Relaxed point defects in HgZn7Mg24O32 (P4/mmm)

Each is one defect in a periodic cell, named by the atoms that it adds and removes. Nearby atoms may have rearranged, and its site needn't be the most stable one. Unless it was free, the lattice is the bulk crystal's, which may come from another functional.

Hg in place of one O atom (Hg3Mg48O63Zn14, charge +2), loosely relaxed in r2SCAN:
128
Lattice="0 0 8.5034 12.0286 0 0 0 12.0286 0" pbc="T T T"
O 10.373 1.652 0.04
Zn 8.905 3.122 0.038
O 1.701 10.335 0.001
O 10.35 10.356 0.007
Hg 0.005 0.015 0.355
Mg 1.819 10.244 1.987
Mg 10.245 10.28 2.016
O 6.018 0.001 2.115
Mg 4.56 1.508 2.107
Mg 7.467 1.513 2.111
Mg 1.699 1.699 2.069
Mg 10.338 1.691 2.062
O 0.009 3.016 2.088
O 6.014 3.017 2.106
O 3.082 3.074 2.111
O 8.946 3.081 2.122
Mg 4.54 4.536 2.111
Mg 7.483 4.547 2.116
Mg 1.53 4.562 2.094
Mg 10.505 4.568 2.1
O 0.003 6.001 2.108
O 3.025 5.999 2.102
O 6.016 6.018 2.101
O 9.008 6.009 2.104
Mg 1.524 7.447 2.104
Mg 4.551 7.481 2.112
Mg 7.491 7.493 2.114
Mg 10.516 7.459 2.103
O 3.133 8.9 2.128
O 8.921 8.92 2.128
O 0.013 9.003 2.086
O 6.021 9.01 2.108
Mg 4.587 10.505 2.112
Mg 7.455 10.505 2.112
O 3.026 12.01 2.084
O 9.005 12.014 2.096
Hg 0.074 11.729 2.894
O 10.383 1.666 4.096
Zn 6.009 -0.001 4.233
O 4.521 1.509 4.229
O 7.506 1.517 4.232
O 1.611 1.611 4.179
Mg 6.007 3.023 4.229
Zn 3.081 3.073 4.23
Zn 8.927 3.105 4.236
Mg 0.008 3.159 4.171
O 1.514 4.531 4.23
O 4.527 4.529 4.231
O 7.49 4.543 4.231
O 10.515 4.537 4.229
Zn 0.004 6.044 4.228
Mg 3.022 6.02 4.23
Zn 6.014 6.028 4.233
Mg 9.011 6.033 4.23
O 1.518 7.499 4.217
O 4.536 7.497 4.236
O 7.505 7.506 4.237
O 10.522 7.506 4.216
Mg 0.008 8.981 4.238
Zn 3.063 8.966 4.234
Mg 6.021 9.011 4.238
Zn 8.983 8.977 4.242
O 1.574 10.464 4.203
O 4.525 10.522 4.233
O 7.51 10.529 4.236
O 10.465 10.476 4.203
Mg 3.038 12.018 4.223
Mg 8.967 12.021 4.222
Hg 11.835 0.603 5.229
O 6.02 0.004 6.349
Mg 4.566 1.513 6.35
Mg 7.44 1.525 6.348
O 0.002 5.972 6.345
Mg 4.537 7.502 6.341
Mg 7.504 7.512 6.344
O 0.006 8.896 6.347
O 3.061 8.977 6.326
O 8.99 8.996 6.335
O 3.013 0.02 6.357
O 9.041 0.054 6.375
O 6.004 3.021 6.354
O 12.001 2.955 6.372
O 3.076 3.083 6.352
O 8.913 3.121 6.358
Mg 4.536 4.542 6.351
Mg 1.531 4.559 6.355
Mg 7.476 4.558 6.357
Mg 10.495 4.575 6.352
O 3.02 6.017 6.352
O 6.014 6.021 6.359
O 9.011 6.031 6.354
Mg 1.511 7.469 6.35
Mg 10.526 7.477 6.351
O 6.022 9.019 6.352
Mg 1.624 10.37 6.39
Mg 10.464 10.373 6.421
Mg 4.551 10.514 6.351
Mg 7.495 10.517 6.354
Mg 1.775 1.662 6.497
Mg 10.186 1.749 6.622
O 0.077 11.475 6.79
Zn 3.106 8.918 8.444
Zn 6.014 0.001 8.479
O 4.534 1.509 8.481
O 7.498 1.518 8.48
O 1.648 1.643 8.494
Mg 6.008 3.018 8.485
Mg 0.008 3.083 8.499
Zn 3.105 3.096 8.495
O 1.511 4.524 8.474
O 4.532 4.533 8.482
O 7.486 4.546 8.489
O 10.513 4.524 8.478
Zn 0.002 6.017 8.472
Mg 3.018 6.014 8.478
Zn 6.013 6.026 8.473
Mg 9.014 6.025 8.481
O 1.516 7.469 8.489
O 4.536 7.499 8.471
O 7.503 7.507 8.473
O 10.524 7.478 8.489
Zn 8.939 8.928 8.455
Mg 0.014 8.951 8.466
Mg 6.02 9.019 8.475
O 4.555 10.52 8.483
O 7.486 10.526 8.48
Mg 3.084 11.999 8.477
Mg 8.941 11.998 8.501

Hg in place of one O atom (Hg3Mg48O63Zn14, charge -2), loosely relaxed in r2SCAN:
128
Lattice="0 0 8.5034 12.0286 0 0 0 12.0286 0" pbc="T T T"
O 1.919 10.358 0.112
O 10.112 10.358 0.114
Hg 0.003 0.091 0.333
Mg 1.69 1.7 2.019
Mg 10.341 1.7 2.02
O 3.07 0.028 2.118
O 6.015 0.016 2.116
O 8.96 0.029 2.119
Mg 4.551 1.519 2.112
Mg 7.479 1.52 2.112
O 6.015 3.041 2.099
O 0.001 3.066 2.077
O 3.109 3.111 2.082
O 8.922 3.111 2.082
Mg 4.54 4.547 2.096
Mg 7.491 4.546 2.096
Mg 1.506 4.561 2.093
Mg 10.525 4.561 2.093
O 0.001 6.02 2.082
O 3.043 6.014 2.08
O 6.015 6.025 2.093
O 8.988 6.014 2.08
Mg 1.504 7.49 2.079
Mg 4.537 7.503 2.116
Mg 7.493 7.503 2.116
Mg 10.526 7.49 2.079
O 0.001 8.996 2.081
O 6.015 9.009 2.108
Mg 1.722 10.329 2.075
Mg 10.308 10.329 2.076
Mg 4.553 10.531 2.108
Mg 7.477 10.531 2.108
O 3.119 8.927 2.153
O 8.91 8.927 2.152
Hg -0.001 11.976 3.1
O 1.736 1.717 4.138
O 10.295 1.718 4.143
Mg 2.992 0.019 4.237
Zn 6.016 0.008 4.22
Mg 9.038 0.019 4.237
O 4.566 1.528 4.233
O 7.464 1.528 4.233
Mg 0.001 2.97 4.231
Mg 6.015 3.012 4.224
Zn 3.095 3.102 4.204
Zn 8.936 3.102 4.205
O 1.515 4.553 4.206
O 4.549 4.552 4.214
O 7.482 4.552 4.214
O 10.516 4.553 4.206
Zn 0.001 6.024 4.217
Mg 3.009 6.013 4.198
Zn 6.016 6.03 4.218
Mg 9.022 6.013 4.198
O 1.547 7.439 4.161
O 10.484 7.439 4.161
O 4.549 7.49 4.232
O 7.481 7.491 4.232
Zn 3.065 8.944 4.237
Zn 8.964 8.943 4.238
Mg 0.001 9.014 4.245
Mg 6.015 9.041 4.23
O 4.557 10.533 4.234
O 7.473 10.534 4.234
O 1.697 10.356 4.283
O 10.331 10.354 4.285
Hg 0.001 0.257 5.645
O 0.002 8.604 6.176
O 6.015 0.017 6.336
Mg 4.564 1.518 6.344
Mg 7.466 1.518 6.344
O 6.015 3.043 6.349
O 3.118 3.125 6.323
O 8.914 3.124 6.325
Mg 7.49 4.549 6.335
Mg 1.503 4.56 6.335
Mg 4.541 4.55 6.334
Mg 10.528 4.56 6.335
O 0.001 5.933 6.338
O 3.036 6.015 6.34
O 8.994 6.015 6.341
Mg 1.511 7.422 6.312
Mg 10.52 7.422 6.312
Mg 4.538 7.504 6.339
Mg 7.492 7.505 6.34
O 6.015 9.008 6.348
O 3.065 0.027 6.365
O 8.966 0.027 6.366
Mg 1.743 1.753 6.44
Mg 10.29 1.751 6.438
O 0.001 3.136 6.374
O 6.016 6.022 6.351
O 3.116 8.935 6.353
O 8.914 8.935 6.355
Mg 1.713 10.328 6.443
Mg 10.315 10.33 6.44
Mg 4.557 10.534 6.352
Mg 7.473 10.534 6.352
O 12.027 10.67 7.178
O 1.792 1.763 8.441
O 10.242 1.76 8.441
Mg 0 9.087 8.364
Mg 3.06 0.003 8.494
Zn 6.016 0.014 8.474
Mg 8.972 0.003 8.495
O 4.578 1.522 8.477
O 7.454 1.523 8.476
Mg 0.002 3.049 8.465
Mg 6.016 3.007 8.476
Zn 3.133 3.146 8.478
Zn 8.9 3.145 8.479
O 1.518 4.576 8.478
O 4.557 4.56 8.466
O 7.475 4.559 8.467
O 10.513 4.576 8.478
Zn 0.002 6.046 8.456
Mg 2.999 6.026 8.474
Zn 6.016 6.031 8.473
Mg 9.032 6.025 8.474
O 1.524 7.481 8.471
O 4.55 7.495 8.478
O 7.48 7.495 8.478
O 10.507 7.481 8.471
Zn 3.132 8.912 8.482
Zn 8.9 8.912 8.482
Mg 6.015 9.047 8.48
O 4.608 10.54 8.478
O 7.422 10.54 8.478

Hg in place of one O atom (Hg3Mg48O63Zn14, charge +1, atomic moments summing to 0.9 μB), loosely relaxed in r2SCAN:
128
Lattice="0 0 8.5034 12.0286 0 0 0 12.0286 0" pbc="T T T"
Zn 8.915 3.109 0.001
O 1.731 10.311 0.02
O 10.302 10.316 0.021
Hg 0.001 0.021 0.405
Mg 1.776 10.261 2.019
Mg 10.26 10.27 2.027
O 6.016 0.001 2.1
Mg 4.565 1.512 2.106
Mg 7.466 1.513 2.109
Mg 1.718 1.713 2.065
Mg 10.314 1.71 2.07
O 0.002 3.013 2.09
O 6.015 3.026 2.105
O 3.098 3.092 2.09
O 8.932 3.094 2.093
Mg 4.542 4.544 2.105
Mg 7.487 4.546 2.107
Mg 1.523 4.562 2.101
Mg 10.507 4.563 2.102
O 0.001 5.998 2.099
O 3.025 6.007 2.103
O 6.015 6.021 2.097
O 9.005 6.008 2.103
Mg 1.515 7.453 2.1
Mg 4.543 7.49 2.115
Mg 7.489 7.493 2.115
Mg 10.516 7.456 2.1
O 3.12 8.911 2.129
O 8.915 8.915 2.128
O 0.003 8.992 2.09
O 6.016 9.01 2.108
Mg 4.575 10.509 2.108
Mg 7.458 10.509 2.109
O 3.03 12.022 2.092
O 9.002 12.022 2.092
Hg 0.018 11.849 2.917
Mg 3.036 0.002 4.228
Zn 6.015 0.002 4.22
Mg 8.992 0.003 4.228
O 4.546 1.513 4.228
O 7.483 1.514 4.231
O 1.714 1.681 4.175
O 10.31 1.69 4.167
Mg 6.014 3.018 4.23
Mg 0.001 3.092 4.199
Zn 3.108 3.103 4.225
Zn 8.92 3.107 4.228
O 1.509 4.54 4.228
O 4.54 4.542 4.229
O 7.49 4.544 4.23
O 10.521 4.542 4.229
Zn 0.001 6.032 4.222
Mg 3.016 6.026 4.229
Zn 6.016 6.035 4.227
Mg 9.015 6.029 4.229
O 1.513 7.491 4.213
O 4.535 7.501 4.236
O 7.498 7.503 4.236
O 10.518 7.491 4.213
Mg 0.001 8.988 4.236
Zn 3.056 8.971 4.235
Mg 6.016 9.02 4.236
Zn 8.978 8.974 4.237
O 1.598 10.43 4.195
O 10.434 10.43 4.195
O 4.53 10.53 4.229
O 7.502 10.531 4.232
Hg 12.003 0.465 5.257
O 6.016 0.004 6.344
Mg 4.574 1.516 6.349
O 0.001 5.975 6.343
Mg 1.508 7.469 6.346
Mg 4.531 7.506 6.34
Mg 7.502 7.508 6.341
Mg 10.524 7.471 6.347
O 0.001 8.882 6.341
O 3.062 8.974 6.328
O 8.972 8.976 6.33
Mg 4.542 10.52 6.349
O 3.01 0.025 6.368
O 9.024 0.03 6.37
Mg 7.453 1.517 6.351
O 6.014 3.026 6.358
O 12.025 2.977 6.371
O 3.105 3.108 6.359
O 8.92 3.113 6.364
Mg 1.525 4.562 6.35
Mg 4.546 4.55 6.355
Mg 7.483 4.553 6.358
Mg 10.505 4.565 6.351
O 3.023 6.02 6.353
O 6.016 6.025 6.35
O 9.008 6.023 6.354
O 6.016 9.016 6.352
Mg 1.609 10.363 6.424
Mg 10.43 10.36 6.431
Mg 7.491 10.52 6.351
Mg 1.79 1.709 6.485
Mg 10.232 1.722 6.503
O 0.012 11.403 6.927
O 4.541 1.511 8.479
O 7.49 1.513 8.48
O 1.669 1.665 8.482
O 10.361 1.665 8.49
Mg 6.014 3.016 8.485
Mg 0.002 3.071 8.486
Zn 3.114 3.106 8.492
O 1.512 4.529 8.477
O 4.544 4.547 8.481
O 7.484 4.549 8.483
O 10.517 4.529 8.478
Zn 0.001 6.015 8.467
Mg 3.013 6.015 8.479
Zn 6.015 6.027 8.468
Mg 9.017 6.017 8.481
O 1.512 7.464 8.484
O 4.537 7.499 8.472
O 7.494 7.5 8.472
O 10.519 7.465 8.485
Zn 3.109 8.913 8.456
Zn 8.924 8.915 8.459
Mg 0.002 8.967 8.465
Mg 6.016 9.025 8.477
O 4.557 10.523 8.479
O 7.475 10.524 8.48
Mg 3.071 11.999 8.487
Zn 6.015 12.027 8.469
Mg 8.958 11.999 8.489

Hg in place of one O atom (Hg3Mg48O63Zn14, charge -1, atomic moments summing to 0.8 μB), loosely relaxed in r2SCAN:
128
Lattice="0 0 8.5034 12.0286 0 0 0 12.0286 0" pbc="T T T"
O 1.902 10.344 0.111
O 10.129 10.344 0.111
Hg 0.001 0.044 0.391
Mg 1.724 1.727 2.04
Mg 10.307 1.727 2.041
O 3.062 0.029 2.111
O 6.016 0.015 2.113
O 8.969 0.029 2.112
Mg 4.56 1.52 2.113
Mg 7.47 1.52 2.113
O 6.015 3.036 2.098
O 0.001 3.053 2.07
O 3.113 3.115 2.065
O 8.918 3.115 2.065
Mg 4.542 4.548 2.089
Mg 7.489 4.548 2.089
Mg 1.51 4.569 2.093
Mg 10.521 4.569 2.093
O 0.001 6.019 2.082
O 3.037 6.014 2.084
O 6.016 6.021 2.096
O 8.993 6.014 2.084
Mg 1.508 7.486 2.08
Mg 4.541 7.497 2.118
Mg 7.49 7.497 2.118
Mg 10.523 7.486 2.08
O 0.001 9.01 2.084
O 6.016 9.007 2.11
Mg 1.741 10.309 2.079
Mg 10.29 10.309 2.08
Mg 4.562 10.526 2.108
Mg 7.469 10.525 2.108
O 3.125 8.922 2.151
O 8.905 8.922 2.151
Hg 0.001 12.014 3.027
O 1.738 1.72 4.141
O 10.292 1.721 4.142
Mg 3.01 0.022 4.234
Zn 6.016 0.01 4.223
Mg 9.021 0.021 4.235
O 4.563 1.527 4.234
O 7.467 1.527 4.234
Mg 0.001 2.997 4.22
Mg 6.015 3.014 4.226
Zn 3.102 3.11 4.21
Zn 8.928 3.11 4.211
O 4.545 4.546 4.216
O 7.486 4.546 4.216
O 1.515 4.555 4.206
O 10.515 4.554 4.206
Zn 0.001 6.021 4.214
Mg 3.009 6.021 4.204
Zn 6.016 6.029 4.22
Mg 9.021 6.021 4.204
O 1.534 7.455 4.175
O 4.547 7.489 4.233
O 7.484 7.489 4.233
O 10.497 7.455 4.176
Mg 0.001 8.996 4.246
Zn 3.062 8.956 4.235
Mg 6.015 9.032 4.233
Zn 8.97 8.955 4.235
O 4.55 10.533 4.233
O 7.481 10.533 4.233
O 1.662 10.38 4.251
O 10.368 10.379 4.252
Hg 0 0.208 5.565
O 0 8.679 6.231
O 6.016 0.018 6.344
Mg 4.562 1.52 6.347
Mg 7.469 1.52 6.348
O 3.114 3.122 6.344
O 8.917 3.122 6.345
Mg 1.506 4.563 6.334
Mg 4.544 4.553 6.342
Mg 7.486 4.552 6.342
Mg 10.524 4.563 6.334
O 0.001 5.95 6.34
O 3.031 6.015 6.34
O 6.016 6.024 6.349
O 8.999 6.014 6.341
Mg 1.505 7.434 6.32
Mg 10.525 7.434 6.321
Mg 4.537 7.502 6.337
Mg 7.494 7.502 6.337
O 3.105 8.941 6.34
O 8.926 8.941 6.34
O 6.016 9.009 6.348
O 3.044 0.023 6.367
O 8.986 0.023 6.367
Mg 1.739 1.754 6.421
Mg 10.291 1.754 6.42
O 6.015 3.038 6.351
O 0.001 3.11 6.364
Mg 4.557 10.53 6.351
Mg 7.474 10.53 6.351
Mg 1.701 10.325 6.461
Mg 10.329 10.325 6.46
O 0 10.782 7.202
O 1.714 1.714 8.448
O 10.317 1.714 8.449
Mg 0.001 9.095 8.38
Zn 6.016 0.011 8.473
O 4.561 1.525 8.479
O 7.471 1.525 8.478
Mg 6.015 3.013 8.475
Mg 0.001 3.077 8.46
Zn 3.113 3.119 8.471
Zn 8.918 3.119 8.472
O 1.52 4.561 8.475
O 4.551 4.555 8.465
O 7.48 4.555 8.465
O 10.511 4.561 8.475
Zn 0.002 6.049 8.46
Mg 3.004 6.019 8.472
Zn 6.016 6.024 8.469
Mg 9.027 6.018 8.473
O 1.525 7.478 8.472
O 4.551 7.492 8.475
O 7.48 7.492 8.475
O 10.505 7.477 8.472
Zn 3.139 8.903 8.478
Zn 8.893 8.902 8.478
Mg 6.016 9.04 8.481
O 4.603 10.536 8.477
O 7.429 10.536 8.477
Mg 3.071 12.017 8.492
Mg 8.96 12.017 8.493

Zn in place of one O atom (Hg2Mg48O63Zn15, charge +2), loosely relaxed in r2SCAN:
128
Lattice="0 0 8.5034 12.0286 0 0 0 12.0286 0" pbc="T T T"
Mg 3.14 0 0.037
Zn 6.002 -0.001 0.019
O 4.536 1.51 0.008
O 7.501 1.515 0.018
Mg 6.015 3.021 0.009
Mg 0.019 3.062 0.026
Zn 8.97 3.06 0.018
O 1.512 4.531 0.012
O 4.528 4.528 0.003
O 7.493 4.531 0.009
O 10.524 4.51 0.025
Zn 0.017 6.014 0.013
Mg 3.016 6.014 0.01
Zn 6.009 6.013 0.011
Mg 9.004 6.014 0.008
O 1.511 7.496 0.013
O 4.527 7.499 0.003
O 7.493 7.496 0.009
O 10.524 7.517 0.025
Mg 0.018 8.966 0.026
Mg 6.015 9.006 0.009
Zn 8.97 8.967 0.018
O 4.535 10.518 0.008
O 7.501 10.513 0.018
O 10.487 1.521 0.133
O 1.634 1.678 0.112
O 1.633 10.35 0.112
O 10.486 10.505 0.133
Zn 10.977 12.027 1.281
O 3.007 0 2.125
O 6.027 -0.001 2.134
O 9.056 -0.001 2.118
Mg 4.552 1.526 2.141
Mg 7.467 1.537 2.142
Mg 1.673 1.681 2.141
O 6.007 3.019 2.14
O 3.073 3.076 2.126
O 8.908 3.13 2.124
Mg 4.53 4.534 2.135
Mg 7.478 4.548 2.139
Mg 1.522 4.558 2.139
Mg 10.512 4.613 2.141
O 0.003 6.013 2.136
O 3.019 6.014 2.139
O 6.008 6.014 2.15
O 9.006 6.013 2.143
Mg 10.512 7.414 2.141
Mg 1.521 7.469 2.14
Mg 4.529 7.494 2.135
Mg 7.478 7.479 2.139
O 8.907 8.897 2.125
O 3.072 8.952 2.126
O 6.006 9.008 2.14
Mg 1.672 10.347 2.141
Mg 4.552 10.502 2.141
Mg 7.466 10.49 2.142
O 12.023 3.061 2.163
O 12.022 8.967 2.163
Mg 10.351 1.953 2.338
Mg 10.351 10.074 2.339
Hg 0.006 0 3.523
Mg 3.053 -0.001 4.233
O 1.619 1.628 4.204
Zn 3.079 3.084 4.235
Zn 3.078 8.943 4.236
O 1.619 10.4 4.204
Zn 6.014 -0.001 4.279
Mg 8.985 -0.001 4.264
O 4.527 1.501 4.262
O 7.499 1.504 4.258
O 10.374 1.679 4.276
Mg 6.008 3.014 4.266
Mg 0.011 3.084 4.286
O 1.506 4.536 4.273
O 4.527 4.526 4.266
O 7.502 4.526 4.289
O 10.519 4.538 4.276
Zn 0.001 6.014 4.287
Mg 3.011 6.014 4.267
Zn 6.006 6.014 4.284
Mg 9.014 6.014 4.286
O 1.505 7.491 4.273
O 4.526 7.501 4.265
O 7.501 7.501 4.289
O 10.519 7.489 4.276
Mg 0.011 8.944 4.286
Mg 6.008 9.013 4.266
O 10.373 10.349 4.277
O 4.526 10.527 4.262
O 7.498 10.523 4.258
Zn 8.927 3.099 4.352
Zn 8.927 8.929 4.352
O 11.878 -0.001 5.944
Mg 1.604 1.636 6.196
Mg 1.603 10.392 6.197
Mg 10.486 1.532 6.29
Mg 10.486 10.495 6.291
O 2.955 0 6.389
O 6.005 -0.001 6.403
O 9.003 0 6.392
Mg 4.537 1.521 6.382
Mg 7.488 1.517 6.383
O 0.017 2.986 6.402
O 3.042 3.039 6.373
O 6.018 3.013 6.388
O 9.013 3.014 6.447
Mg 1.521 4.545 6.398
Mg 4.527 4.528 6.383
Mg 7.496 4.53 6.414
Mg 10.519 4.528 6.41
O 3.017 6.014 6.391
O 6.01 6.014 6.391
O 9.016 6.013 6.404
O 12.027 6.014 6.409
Mg 1.521 7.483 6.398
Mg 4.527 7.499 6.383
Mg 7.496 7.497 6.414
Mg 10.519 7.499 6.41
O 0.016 9.041 6.401
O 3.042 8.989 6.373
O 6.017 9.015 6.388
O 9.013 9.013 6.447
Mg 4.537 10.507 6.382
Mg 7.488 10.51 6.383
Hg 0.431 0 7.939
Mg 8.85 -0.001 8.441
Zn 3.085 3.089 8.483
Zn 3.084 8.938 8.483

Zn in place of one O atom (Hg2Mg48O63Zn15, charge -2, atomic moments summing to 1.2 μB), relaxed in r2SCAN:
128
Lattice="0 0 8.5034 12.0286 0 0 0 12.0286 0" pbc="T T T"
Mg 0.002 9.002 0.002
O 1.719 10.308 0.006
Hg 12.017 0.091 0.379
O 3.143 0.004 2.091
O 6.017 0 2.099
O 8.893 0.006 2.094
Mg 4.564 1.503 2.109
Mg 7.468 1.505 2.109
Mg 1.706 1.676 2.089
Mg 10.328 1.676 2.092
O 6.015 3.035 2.107
O 0.001 3.105 2.093
O 3.101 3.097 2.079
O 8.93 3.098 2.078
Mg 4.534 4.538 2.101
Mg 7.496 4.538 2.101
Mg 1.507 4.551 2.108
Mg 10.524 4.55 2.108
O 0.001 5.999 2.098
O 3.03 6.013 2.109
O 6.015 6.023 2.112
O 9 6.013 2.109
Mg 1.504 7.466 2.115
Mg 4.53 7.505 2.114
Mg 7.502 7.505 2.114
Mg 10.527 7.466 2.115
O 0.001 8.882 2.1
O 3.099 8.932 2.118
O 8.932 8.934 2.115
O 6.016 9.005 2.114
Mg 1.694 10.326 2.095
Mg 10.339 10.33 2.095
Mg 4.56 10.525 2.115
Mg 7.473 10.526 2.114
Zn 0.012 11.976 2.629
Zn 6.015 0.002 4.224
O 4.574 1.511 4.237
O 7.455 1.512 4.237
O 1.78 1.758 4.234
O 10.248 1.761 4.225
Mg 0.002 2.989 4.205
Mg 6.014 3 4.238
Zn 3.122 3.115 4.233
Zn 8.907 3.118 4.232
O 4.546 4.549 4.231
O 1.507 4.564 4.234
O 7.484 4.55 4.23
O 10.523 4.565 4.235
Zn 0.001 6.018 4.224
Mg 2.996 6.019 4.239
Zn 6.015 6.031 4.229
Mg 9.035 6.02 4.239
O 1.513 7.46 4.238
O 4.539 7.495 4.242
O 7.493 7.497 4.241
O 10.519 7.461 4.239
Mg 0.003 9.049 4.226
Mg 6.016 9.039 4.245
O 4.561 10.522 4.243
O 7.47 10.524 4.242
Mg 2.98 12.022 4.213
Mg 9.045 12.024 4.215
Zn 3.086 8.939 4.274
Zn 8.948 8.938 4.272
O 1.717 10.299 4.299
O 10.315 10.301 4.287
Hg 12.021 0.115 4.848
Mg 1.51 4.532 6.348
Mg 10.519 4.536 6.348
O 3.033 0.011 6.367
O 6.016 0.002 6.358
O 9 0.012 6.368
Mg 4.542 1.508 6.351
Mg 7.486 1.51 6.351
Mg 1.669 1.638 6.391
Mg 10.356 1.646 6.388
O -0.001 3.002 6.36
O 6.015 3.037 6.358
O 3.094 3.095 6.366
O 8.934 3.098 6.364
Mg 4.534 4.538 6.361
Mg 7.495 4.54 6.361
O 0.001 5.989 6.359
O 3.031 6.015 6.36
O 6.015 6.022 6.352
O 8.999 6.018 6.36
Mg 1.501 7.487 6.359
Mg 4.528 7.506 6.366
Mg 7.503 7.508 6.365
Mg 10.531 7.489 6.36
O 0.002 8.924 6.376
O 3.078 8.951 6.386
O 6.015 9.003 6.363
O 8.954 8.953 6.384
Mg 1.581 10.404 6.446
Mg 10.455 10.405 6.445
Mg 4.526 10.528 6.357
Mg 7.505 10.527 6.356
O 0.012 11.658 6.839
O 1.731 1.712 8.424
O 10.297 1.72 8.418
Zn 6.015 0.001 8.472
O 4.567 1.515 8.476
O 7.464 1.515 8.475
Mg 0 3.037 8.486
Mg 6.015 3.001 8.48
Zn 3.107 3.099 8.471
Zn 8.922 3.103 8.472
O 1.511 4.554 8.475
O 4.549 4.552 8.484
O 7.48 4.554 8.483
O 10.519 4.556 8.475
Zn 0.001 6.016 8.473
Mg 2.998 6.014 8.484
Zn 6.015 6.025 8.476
Mg 9.032 6.015 8.484
O 1.516 7.458 8.488
O 4.545 7.49 8.49
O 7.485 7.49 8.489
O 10.515 7.457 8.488
Zn 3.095 8.931 8.479
Zn 8.936 8.93 8.478
Mg 6.016 9.038 8.484
O 10.312 10.306 8.502
O 4.563 10.519 8.48
O 7.468 10.521 8.48
Mg 3.032 12.019 8.493
Mg 8.995 12.021 8.494

Zn in place of one O atom (Hg2Mg48O63Zn15, charge +1, atomic moments summing to 0.9 μB), loosely relaxed in r2SCAN:
128
Lattice="0 0 8.5034 12.0286 0 0 0 12.0286 0" pbc="T T T"
Mg 3.102 0 0.027
Zn 5.999 -0.001 0.02
O 4.546 1.505 0.008
O 7.489 1.51 0.023
Mg 0.02 3.039 0.029
Mg 6.017 3.012 0.012
Zn 8.972 3.054 0.025
O 1.506 4.546 0.014
O 4.528 4.529 0.005
O 7.494 4.529 0.013
O 10.524 4.519 0.027
Zn 0.011 6.014 0.017
Mg 3.007 6.014 0.012
Zn 6.012 6.014 0.014
Mg 9.011 6.014 0.013
O 1.505 7.482 0.015
O 4.528 7.498 0.005
O 7.494 7.498 0.013
O 10.524 7.508 0.027
Mg 0.02 8.988 0.029
Mg 6.016 9.015 0.012
Zn 8.972 8.973 0.025
O 4.545 10.523 0.008
O 7.489 10.517 0.023
O 1.682 1.72 0.087
O 1.681 10.309 0.088
O 10.413 1.572 0.191
O 10.414 10.455 0.192
Zn 11.103 -0.001 1.241
O 3.012 0 2.123
O 6.019 -0.001 2.142
O 9.033 -0.001 2.141
Mg 4.546 1.522 2.139
Mg 1.669 1.675 2.119
O 6.005 3.021 2.143
O 3.077 3.083 2.136
O 8.898 3.137 2.149
Mg 4.527 4.532 2.139
Mg 7.478 4.547 2.144
Mg 1.517 4.554 2.14
Mg 10.512 4.602 2.145
O -0.001 6.014 2.144
O 3.019 6.014 2.141
O 6.008 6.014 2.148
O 9.003 6.014 2.147
Mg 10.512 7.425 2.145
Mg 1.516 7.473 2.14
Mg 4.527 7.495 2.138
Mg 7.478 7.481 2.143
O 3.077 8.945 2.136
O 8.898 8.89 2.149
O 6.005 9.007 2.143
Mg 1.668 10.353 2.12
Mg 4.546 10.505 2.139
Mg 7.465 10.498 2.15
Mg 7.465 1.529 2.15
O 12.016 3.059 2.163
O 12.016 8.968 2.163
Mg 10.325 1.916 2.32
Mg 10.325 10.111 2.321
Hg 12.027 -0.001 3.519
Mg 3.045 -0.001 4.229
O 1.639 1.646 4.199
Zn 3.078 3.083 4.234
Zn 3.078 8.944 4.234
O 1.64 10.381 4.199
Zn 6.011 -0.001 4.28
Mg 8.988 -0.001 4.264
O 4.535 1.502 4.261
O 7.491 1.505 4.269
O 10.353 1.696 4.275
Mg 6.008 3.009 4.27
Mg 0.009 3.073 4.276
Zn 8.925 3.102 4.348
O 1.503 4.543 4.273
O 4.531 4.532 4.267
O 7.495 4.532 4.295
O 10.518 4.545 4.279
Zn -0.001 6.014 4.288
Mg 3.006 6.014 4.269
Zn 6.007 6.014 4.287
Mg 9.017 6.014 4.289
O 1.503 7.485 4.274
O 4.531 7.496 4.267
O 7.495 7.495 4.295
O 10.518 7.482 4.279
Zn 8.925 8.925 4.348
Mg 0.008 8.955 4.276
Mg 6.007 9.018 4.27
O 10.352 10.331 4.275
O 4.535 10.526 4.261
O 7.491 10.522 4.269
O 11.926 12.026 5.805
Mg 1.611 1.638 6.201
Mg 1.61 10.391 6.201
Mg 10.498 1.527 6.284
Mg 10.498 10.5 6.284
O 2.983 0 6.372
O 6.015 -0.001 6.399
O 9.021 -0.001 6.404
Mg 4.537 1.515 6.383
Mg 7.497 1.515 6.392
O 0.012 2.994 6.396
O 6.019 3.015 6.392
O 9.008 3.02 6.446
O 3.053 3.05 6.36
Mg 1.517 4.542 6.4
Mg 4.527 4.528 6.382
Mg 7.499 4.527 6.418
Mg 10.522 4.524 6.413
O 3.019 6.014 6.393
O 6.011 6.014 6.4
O 9.013 6.014 6.408
O 12.026 6.014 6.407
Mg 1.517 7.486 6.4
Mg 4.527 7.5 6.382
Mg 7.499 7.5 6.418
Mg 10.521 7.503 6.413
O 0.012 9.033 6.396
O 3.052 8.978 6.361
O 6.018 9.012 6.392
O 9.008 9.007 6.446
Mg 4.536 10.512 6.383
Mg 7.497 10.513 6.392
Hg 0.393 0.001 7.857
Mg 8.874 -0.001 8.481
Zn 3.091 3.095 8.482
Zn 3.09 8.933 8.482
